Relaxed surfaces of Li2MgSnS4 (Pmn21)

Miller indices refer to the conventional cell with roughly a = 7.9 Å, b = 6.9 Å, c = 6.4 Å. A slab's termination, or an adsorbate's site, needn't be the most stable one. Unless it was free, the lattice is the bulk crystal's, which may come from another functional.

A (010) slab (8 Li, 4 Mg, 16 S and 4 Sn atoms), relaxed in r2SCAN+rVV10:
32
Lattice="6.4241 0 0 0 7.8651 0 0 0 25.9167" pbc="T T F"
S 5.683 1.949 7.07
S 5.683 5.916 7.07
Li 3.341 1.967 7.436
Li 3.341 5.898 7.436
S 2.384 0 8.303
Sn 6.38 0 8.262
Mg 6.357 3.933 8.342
S 2.414 3.933 8.409
Mg 3.175 0 10.616
S 5.626 0 10.554
Sn 3.208 3.933 10.682
S 5.606 3.933 10.679
Li 6.388 1.941 11.767
S 2.398 1.992 11.834
S 2.398 5.873 11.834
Li 6.388 5.924 11.767
S 5.61 1.94 14.082
Li 3.176 1.992 14.149
Li 3.176 5.873 14.149
S 5.61 5.925 14.082
S 2.394 0 15.238
Sn 6.42 0 15.235
Mg 6.387 3.933 15.301
S 2.414 3.933 15.363
S 5.626 0 17.508
Mg 3.145 0 17.574
S 5.596 3.933 17.613
Sn 3.168 3.933 17.655
Li 0.129 1.966 18.48
Li 0.129 5.899 18.48
S 2.471 1.983 18.847
S 2.471 5.882 18.847

A (120) slab (16 Li, 8 Mg, 32 S and 8 Sn atoms), relaxed in r2SCAN+rVV10:
64
Lattice="6.4241 0 0 0 17.1936 0 0 0 28.0839" pbc="T T F"
S 5.683 16.524 7.116
S 2.458 1.869 7.39
Li 3.335 16.862 7.434
Mg 0.188 1.375 7.915
S 5.676 12.95 8.664
Li 3.331 13.134 8.998
Sn 6.385 15.191 8.986
S 2.386 15.295 8.96
Sn 3.149 2.805 9.503
S 5.587 2.773 9.547
S 2.466 5.026 9.722
Li 0.134 4.925 9.955
S 5.67 9.378 10.262
Li 3.313 9.517 10.57
S 2.409 11.736 10.682
Mg 6.354 11.685 10.654
S 5.633 16.237 11.026
Mg 3.169 16.259 11.078
S 2.387 1.371 11.318
Li 6.374 1.36 11.378
Li 3.148 5.814 11.872
S 5.589 5.9 11.912
S 2.375 8.086 12.178
Sn 6.391 8.151 12.18
Sn 3.2 12.669 12.758
S 5.599 12.682 12.763
S 2.395 14.918 13
Li 6.377 14.952 12.95
S 5.591 2.241 13.499
Li 3.143 2.27 13.466
S 2.404 4.538 13.821
Mg 6.378 4.571 13.806
Mg 3.166 9.025 14.278
S 5.616 9.058 14.263
Li 6.355 11.326 14.618
S 2.379 11.355 14.585
Li 3.165 15.837 15.133
S 5.608 15.871 15.084
S 2.387 0.914 15.321
Sn 6.412 0.927 15.326
Sn 3.179 5.444 15.904
S 5.587 5.51 15.906
S 2.377 7.696 16.171
Li 6.36 7.782 16.212
Li 3.162 12.235 16.705
S 5.599 12.225 16.766
Mg 6.381 14.53 17.006
S 2.421 14.553 17.058
Mg 3.142 1.91 17.43
S 5.621 1.86 17.402
Li 0.101 4.079 17.514
S 2.458 4.217 17.822
Li 3.346 8.671 18.129
S 5.678 8.57 18.361
S 2.375 10.823 18.537
Sn 6.361 10.791 18.581
Li 0.119 0.462 19.086
S 5.598 15.494 19.124
Sn 3.173 15.598 19.097
S 2.464 0.646 19.42
Mg 3.4 12.22 20.169
Li 0.123 13.928 20.65
S 5.67 11.727 20.694
S 2.471 14.265 20.968

A (230) slab (24 Li, 12 Mg, 48 S and 12 Sn atoms), relaxed in r2SCAN+rVV10:
96
Lattice="6.4241 0 0 0 27.3763 0 0 0 28.2818" pbc="T T F"
S 2.463 1.096 7.079
S 5.686 25.918 7.129
Li 3.338 26.293 7.399
Mg 0.192 0.672 7.661
S 2.476 4.529 8.984
Sn 3.154 2.296 9.054
S 5.592 2.268 9.103
S 5.669 8.998 9.071
S 2.444 11.545 9.106
S 5.678 22.568 9.122
S 2.389 24.931 9.111
Li 0.147 4.45 9.22
Sn 6.387 24.831 9.152
Li 3.305 9.338 9.34
Li 3.331 22.79 9.425
Mg 0.166 11.121 9.666
S 2.39 1.102 11.035
Li 3.145 5.614 11.008
S 5.593 5.657 11.048
S 2.382 7.922 11.018
S 5.637 26.13 11.042
Li 6.379 1.094 11.096
Sn 6.396 7.912 11.085
Sn 3.133 12.69 11.113
S 2.45 14.925 11.12
Mg 3.173 26.16 11.086
S 5.57 12.668 11.162
S 5.667 19.233 11.173
S 2.41 21.619 11.277
Mg 6.355 21.568 11.258
Li 0.12 14.838 11.375
Li 3.307 19.395 11.449
Li 3.14 2.273 13.048
Mg 3.161 9.116 13.005
S 5.622 9.135 12.998
S 5.588 2.231 13.087
S 2.406 4.572 13.095
Mg 6.38 4.572 13.099
S 2.368 11.44 13.055
Li 6.379 25.102 13.116
Li 6.344 11.482 13.167
Li 3.141 15.894 13.185
S 5.585 15.991 13.246
S 2.373 18.193 13.24
Sn 6.387 18.255 13.229
Sn 3.201 22.817 13.211
S 5.6 22.827 13.223
S 2.397 25.079 13.164
S 5.585 5.794 15.042
S 2.373 7.995 15.036
S 2.388 1.16 15.059
Sn 6.413 1.17 15.071
Sn 3.175 5.732 15.052
Li 6.353 8.093 15.097
Li 3.132 12.505 15.114
S 5.61 26.284 15.118
S 5.58 12.547 15.226
Mg 3.168 19.415 15.183
S 5.618 19.415 15.187
Li 6.352 21.714 15.234
S 2.376 21.756 15.195
Li 3.167 26.261 15.166
S 2.41 14.852 15.284
Mg 6.373 14.871 15.276
Li 0.095 4.592 16.832
Li 3.332 9.149 16.906
Mg 3.143 2.419 17.024
S 5.622 2.368 17.005
S 2.455 4.754 17.109
S 2.358 11.319 17.12
S 5.662 9.062 17.162
Sn 6.345 11.297 17.168
Sn 3.184 16.075 17.196
S 2.381 18.33 17.234
Li 3.167 22.893 17.186
S 5.602 22.885 17.247
S 2.424 25.233 17.24
Mg 6.385 25.203 17.196
S 5.594 16.065 17.264
Li 6.357 18.373 17.274
Mg 3.378 12.866 18.616
Li 0.119 1.197 18.857
Li 0.093 14.649 18.942
Li 3.359 19.537 19.062
Sn 3.175 26.532 19.129
S 2.466 1.419 19.16
S 5.656 12.442 19.176
S 2.457 14.989 19.21
S 2.38 21.719 19.178
Sn 6.366 21.691 19.227
S 5.601 26.432 19.171
S 5.688 19.458 19.297
Mg 3.404 23.315 20.621
Li 0.126 25.07 20.882
S 5.675 22.89 21.203
S 2.474 25.445 21.153
